Relaxed point defects in Ta3W (Fm-3m)

Each is one defect in a periodic cell, named by the atoms that it adds and removes. Nearby atoms may have rearranged, and its site needn't be the most stable one. Unless it was free, the lattice is the bulk crystal's, which may come from another functional.

Mo in place of one Ta atom (MoTa47W16), relaxed in r2SCAN:
64
Lattice="-6.5263 6.5263 -6.5263 6.5263 6.5263 -6.5263 6.5263 -6.5263 -6.5263" pbc="T T T"
Ta 4.921 4.919 -17.968
W 3.267 3.265 -16.314
Ta 6.53 3.267 -16.316
Ta 3.269 6.528 -16.315
Ta 1.612 1.611 -14.66
Ta 4.894 1.635 -14.683
Ta 8.166 1.635 -14.683
Ta 1.637 4.892 -14.683
Ta 4.898 4.896 -14.687
Ta 1.637 8.164 -14.683
Mo 0.002 0.001 -13.052
W 3.287 0.002 -13.051
Ta 6.53 0.002 -13.051
W 9.774 0.003 -13.051
W 0.004 3.285 -13.051
Ta 3.265 3.263 -13.051
W 6.53 3.265 -13.051
Ta 0.004 6.529 -13.051
W 3.267 6.528 -13.051
W 0.004 9.772 -13.051
Ta 1.613 -1.607 -11.443
Ta 4.894 -1.63 -11.418
Ta 8.166 -1.63 -11.418
Ta -1.605 1.611 -11.442
Ta 1.612 1.61 -11.443
Ta 4.894 1.635 -11.419
Ta 8.166 1.635 -11.419
Ta -1.628 4.892 -11.418
Ta 1.637 4.892 -11.419
Ta 4.898 4.896 -11.416
Ta -1.628 8.164 -11.418
Ta 1.636 8.165 -11.419
W 3.267 -3.261 -9.788
Ta 6.53 -3.263 -9.786
W 0.004 0.002 -9.768
Ta 3.265 0.002 -9.79
W 6.53 0.002 -9.788
W -3.259 3.265 -9.788
Ta 0.004 3.263 -9.79
W 3.267 3.265 -9.788
Ta 6.53 3.267 -9.786
Ta -3.261 6.528 -9.786
W 0.004 6.529 -9.788
Ta 3.269 6.529 -9.787
Ta 1.637 -1.63 -8.161
Ta 4.898 -1.634 -8.157
Ta -1.628 1.635 -8.161
Ta 1.636 1.634 -8.161
Ta 4.898 1.637 -8.158
Ta -1.633 4.896 -8.157
Ta 1.639 4.896 -8.158
Ta 4.921 -4.915 -8.134
Ta -4.913 4.92 -8.134
Ta 4.921 4.919 -8.134
Ta 3.269 -3.262 -6.525
Ta 0.004 0.002 -6.525
W 3.267 0.002 -6.525
Ta -3.26 3.267 -6.525
W 0.004 3.265 -6.525
Ta 3.269 3.267 -6.525
Ta 1.637 -1.63 -4.889
Ta -1.628 1.635 -4.889
Ta 1.636 1.634 -4.889
W 0.004 0.002 -3.281

Mo in place of one W atom (MoTa48W15), relaxed in r2SCAN:
64
Lattice="-6.5263 6.5263 -6.5263 6.5263 6.5263 -6.5263 6.5263 -6.5263 -6.5263" pbc="T T T"
Ta 4.9 4.898 -17.946
W 3.267 3.265 -16.314
Ta 6.53 3.265 -16.314
Ta 3.267 6.528 -16.314
Ta 1.635 1.633 -14.683
Ta 4.899 1.633 -14.683
Ta 8.161 1.634 -14.682
Ta 1.635 4.898 -14.683
Ta 4.899 4.898 -14.683
Ta 1.636 8.159 -14.682
Ta 0.004 0.002 -13.051
W 3.267 0.003 -13.05
Ta 6.53 0.002 -13.051
W 0.005 3.265 -13.05
Ta 3.267 3.265 -13.061
W 6.529 3.265 -13.05
Ta 0.004 6.528 -13.051
W 0.003 9.792 -13.052
W 3.267 6.527 -13.05
Ta 1.635 -1.63 -11.42
Ta 4.899 -1.63 -11.42
Ta 8.161 -1.629 -11.419
Ta -1.628 1.633 -11.42
Ta 1.638 1.637 -11.416
Ta 4.896 1.637 -11.417
Ta 8.162 1.633 -11.42
Ta -1.628 4.898 -11.42
Ta 1.638 4.894 -11.416
Ta 4.896 4.894 -11.417
Ta -1.627 8.159 -11.419
Ta 1.635 8.16 -11.42
W 3.267 -3.261 -9.788
Ta 6.53 -3.261 -9.788
W 0.005 0.003 -9.788
Ta 3.267 -0.008 -9.788
W 6.529 0.003 -9.788
W -3.259 3.265 -9.788
Ta -0.006 3.265 -9.788
Mo 3.267 3.265 -9.788
Ta 6.54 3.265 -9.788
Ta -3.259 6.529 -9.788
W 0.005 6.527 -9.788
Ta 3.267 6.539 -9.788
Ta 4.9 -4.892 -8.156
Ta 1.635 -1.63 -8.156
Ta 4.899 -1.63 -8.156
Ta -1.628 1.633 -8.156
Ta 1.638 1.637 -8.16
Ta 4.896 1.637 -8.16
Ta -4.891 4.898 -8.156
Ta -1.628 4.898 -8.156
Ta 1.638 4.894 -8.16
Ta 4.896 4.894 -8.16
Ta 3.267 -3.261 -6.525
Ta 0.004 0.002 -6.525
W 3.267 0.003 -6.526
Ta -3.259 3.265 -6.525
W 0.005 3.265 -6.526
Ta 3.267 3.265 -6.515
W 3.267 6.527 -6.526
Ta 1.636 -1.628 -4.894
Ta -1.627 1.634 -4.894
Ta 1.635 1.633 -4.893
W 0.003 0.001 -3.262

As in place of one Ta atom (AsTa47W16), relaxed in r2SCAN:
64
Lattice="-6.5263 6.5263 -6.5263 6.5263 6.5263 -6.5263 6.5263 -6.5263 -6.5263" pbc="T T T"
Ta 4.9 4.898 -17.948
W 3.267 3.265 -16.314
Ta 6.53 3.268 -16.316
Ta 3.269 6.528 -16.316
Ta 1.634 1.632 -14.681
Ta 4.893 1.634 -14.682
Ta 8.167 1.634 -14.683
Ta 1.635 4.891 -14.682
Ta 4.899 4.898 -14.688
Ta 1.635 8.166 -14.683
As 0.004 0.002 -13.051
W 3.274 0.002 -13.051
Ta 6.53 0.002 -13.051
W 9.787 0.002 -13.051
W 0.004 3.271 -13.051
Ta 3.265 3.263 -13.051
W 6.53 3.266 -13.051
Ta 0.004 6.528 -13.051
W 3.268 6.529 -13.051
W 0.004 9.786 -13.051
Ta 1.634 -1.628 -11.421
Ta 4.893 -1.629 -11.42
Ta 8.167 -1.63 -11.42
Ta -1.627 1.632 -11.421
Ta 1.634 1.632 -11.421
Ta 4.893 1.633 -11.42
Ta 8.168 1.634 -11.42
Ta -1.627 4.891 -11.42
Ta 1.635 4.891 -11.42
Ta 4.899 4.897 -11.414
Ta -1.628 8.166 -11.42
Ta 1.635 8.166 -11.42
W 3.267 -3.261 -9.788
Ta 6.53 -3.263 -9.786
W 0.004 0.003 -9.782
Ta 3.265 0.002 -9.79
W 6.53 0.002 -9.788
W -3.259 3.265 -9.788
Ta 0.004 3.263 -9.79
W 3.266 3.265 -9.789
Ta 6.53 3.267 -9.786
Ta -3.261 6.528 -9.786
W 0.004 6.529 -9.788
Ta 3.269 6.529 -9.786
Ta 4.9 -4.894 -8.155
Ta 1.635 -1.629 -8.162
Ta 4.899 -1.635 -8.156
Ta -1.627 1.633 -8.162
Ta 1.635 1.633 -8.162
Ta 4.899 1.639 -8.156
Ta -4.892 4.898 -8.155
Ta -1.633 4.897 -8.156
Ta 1.641 4.897 -8.156
Ta 4.9 4.898 -8.155
Ta 3.269 -3.263 -6.525
Ta 0.004 0.002 -6.525
W 3.268 0.002 -6.525
Ta -3.261 3.267 -6.525
W 0.004 3.266 -6.525
Ta 3.269 3.267 -6.525
Ta 1.635 -1.629 -4.887
Ta -1.628 1.633 -4.887
Ta 1.635 1.633 -4.887
W 0.004 0.002 -3.267

As in place of one W atom (AsTa48W15), relaxed in r2SCAN:
64
Lattice="-6.5263 6.5263 -6.5263 6.5263 6.5263 -6.5263 6.5263 -6.5263 -6.5263" pbc="T T T"
W 3.267 3.265 -16.314
Ta 6.53 3.266 -16.314
Ta 3.267 6.529 -16.314
W 6.526 6.525 -16.314
Ta 1.638 1.637 -14.68
Ta 4.896 1.636 -14.68
Ta 1.638 4.894 -14.68
Ta 4.896 4.894 -14.679
Ta 0.004 0.002 -13.051
Ta 6.53 0.002 -13.051
W 6.534 3.265 -13.055
Ta 0.004 6.529 -13.051
W 3.267 6.532 -13.055
W 9.793 0.006 -13.047
Ta 3.267 3.265 -13.04
W 0.008 9.792 -13.047
Ta 1.638 -1.626 -11.417
Ta 4.896 -1.626 -11.417
Ta -1.624 1.637 -11.417
Ta 1.618 1.616 -11.437
Ta 4.915 1.616 -11.437
Ta 8.159 1.637 -11.417
Ta -1.624 4.894 -11.417
Ta 1.618 4.914 -11.437
Ta 4.915 4.914 -11.437
Ta 1.638 8.157 -11.417
W 3.267 -3.261 -9.788
Ta 6.53 -3.261 -9.788
Ta 3.267 0.013 -9.788
W 6.534 -0.002 -9.788
W -3.259 3.265 -9.788
Ta 0.016 3.265 -9.788
As 3.265 3.265 -9.788
Ta 6.52 3.265 -9.788
Ta -3.259 6.528 -9.788
W 0 6.532 -9.788
Ta 3.267 6.518 -9.788
Ta 1.638 -1.626 -8.159
Ta 4.896 -1.626 -8.159
Ta -1.624 1.637 -8.159
Ta 8.159 1.637 -8.159
Ta -1.624 4.894 -8.159
Ta 1.638 8.157 -8.159
Ta 1.618 1.616 -8.139
Ta 4.915 1.617 -8.139
Ta 1.618 4.914 -8.139
Ta 4.915 4.914 -8.14
Ta 3.267 -3.261 -6.525
W 6.526 -3.261 -6.529
Ta 0.004 0.002 -6.525
W 3.267 -0.002 -6.521
Ta -3.259 3.265 -6.525
W 0 3.265 -6.521
Ta 3.267 3.265 -6.535
W -3.259 6.524 -6.529
Ta 1.633 -1.632 -4.89
Ta -1.631 1.631 -4.891
Ta 1.638 1.637 -4.896
Ta 4.896 1.636 -4.896
Ta 1.638 4.894 -4.896
Ta 4.896 4.894 -4.896
W 0.008 0.006 -3.262
Ta 1.633 -1.632 -1.633
Ta -1.631 1.631 -1.633

V in place of one Ta atom (Ta47VW16, net moment 1.3 μB), relaxed in r2SCAN:
64
Lattice="-6.5263 6.5263 -6.5263 6.5263 6.5263 -6.5263 6.5263 -6.5263 -6.5263" pbc="T T T"
Ta 4.895 4.895 -14.689
Ta 3.262 3.262 -13.053
W 6.526 3.263 -13.053
W 3.263 6.526 -13.053
Ta 1.617 1.617 -11.436
Ta 4.89 1.631 -11.422
Ta 8.163 1.631 -11.422
Ta 1.631 4.89 -11.422
Ta 4.895 4.895 -11.416
Ta 1.631 8.163 -11.422
W 0 0 -9.798
Ta 3.262 0 -9.79
W 6.526 0 -9.789
Ta 9.79 0 -9.79
Ta 0 3.262 -9.79
W 3.263 3.263 -9.789
Ta 6.526 3.264 -9.788
W 0 6.526 -9.789
Ta 3.264 6.526 -9.788
Ta 0 9.79 -9.79
Ta 1.631 -1.631 -8.163
Ta 4.895 -1.636 -8.157
Ta 8.157 -1.636 -8.157
Ta -1.631 1.631 -8.163
Ta 1.631 1.631 -8.163
Ta 4.895 1.636 -8.157
Ta 8.157 1.636 -8.157
Ta -1.636 4.895 -8.157
Ta 1.636 4.895 -8.157
Ta -1.636 8.157 -8.157
Ta 1.636 8.157 -8.157
Ta 4.91 4.91 -8.143
Ta 3.264 -3.264 -6.526
W 6.526 -3.271 -6.526
Ta 0 0 -6.526
W 3.263 0 -6.526
Ta 6.526 0 -6.526
Ta -3.264 3.264 -6.526
W 0 3.263 -6.526
Ta 3.264 3.264 -6.526
W 6.526 3.271 -6.526
W -3.271 6.526 -6.526
Ta 0 6.526 -6.526
W 3.271 6.526 -6.526
Ta 4.91 -4.91 -4.91
Ta 1.631 -1.631 -4.89
Ta 4.895 -1.636 -4.895
Ta -1.631 1.631 -4.89
Ta 1.631 1.631 -4.89
Ta 4.895 1.636 -4.895
Ta -4.91 4.91 -4.91
Ta -1.636 4.895 -4.895
Ta 1.636 4.895 -4.895
Ta 4.91 4.91 -4.91
W 3.263 -3.263 -3.263
W 0 0 -3.255
Ta 3.262 0 -3.262
W -3.263 3.263 -3.263
Ta 0 3.262 -3.262
W 3.263 3.263 -3.263
Ta 1.617 -1.617 -1.617
Ta -1.617 1.617 -1.617
Ta 1.617 1.617 -1.617
V 0 0 0

V in place of one W atom (Ta48VW15, net moment 0.7 μB), relaxed in r2SCAN:
64
Lattice="-6.5263 6.5263 -6.5263 6.5263 6.5263 -6.5263 6.5263 -6.5263 -6.5263" pbc="T T T"
Ta 1.633 1.633 -14.682
Ta 4.894 1.633 -14.682
Ta 1.633 4.894 -14.682
Ta 4.894 4.894 -14.682
W 6.526 3.263 -13.052
W 3.263 6.526 -13.052
Ta 3.263 3.263 -13.036
Ta 1.633 -1.63 -11.42
Ta 4.894 -1.63 -11.42
Ta -1.63 1.633 -11.42
Ta 1.632 1.632 -11.421
Ta 4.894 1.632 -11.421
Ta 8.156 1.633 -11.42
Ta -1.63 4.894 -11.42
Ta 1.632 4.894 -11.421
Ta 4.894 4.894 -11.421
Ta 8.156 4.894 -11.42
Ta 1.633 8.156 -11.42
Ta 4.894 8.156 -11.42
W 0 0 -9.789
Ta 3.263 0.017 -9.789
W 6.526 0 -9.789
Ta 9.789 0 -9.789
Ta 0.017 3.263 -9.789
V 3.263 3.263 -9.789
Ta 6.509 3.263 -9.789
W 0 6.526 -9.789
Ta 3.263 6.509 -9.789
Ta 0 9.789 -9.789
Ta 1.633 -1.63 -8.159
Ta 4.894 -1.63 -8.159
Ta -1.63 1.633 -8.159
Ta 1.632 1.632 -8.158
Ta 4.894 1.632 -8.158
Ta 8.156 1.633 -8.159
Ta -1.63 4.894 -8.159
Ta 1.632 4.894 -8.158
Ta 4.894 4.894 -8.158
Ta 8.156 4.894 -8.159
Ta 1.633 8.156 -8.159
Ta 4.894 8.156 -8.159
Ta 3.263 -3.263 -6.526
W 6.527 -3.263 -6.526
Ta 0 0 -6.526
W 3.263 0 -6.527
Ta 6.526 0 -6.526
Ta -3.263 3.263 -6.526
W 0 3.263 -6.527
Ta 3.263 3.263 -6.543
W 6.526 3.263 -6.527
W -3.263 6.527 -6.526
Ta 0 6.526 -6.526
W 3.263 6.526 -6.527
Ta 1.633 1.633 -4.896
Ta 4.894 1.633 -4.896
Ta 1.633 4.894 -4.896
Ta 4.894 4.894 -4.896
W 3.263 -3.263 -3.263
W 0 0 -3.263
Ta 3.263 0 -3.263
W -3.263 3.263 -3.263
Ta 0 3.263 -3.263
W 3.263 3.263 -3.263
Ta 0 0 0
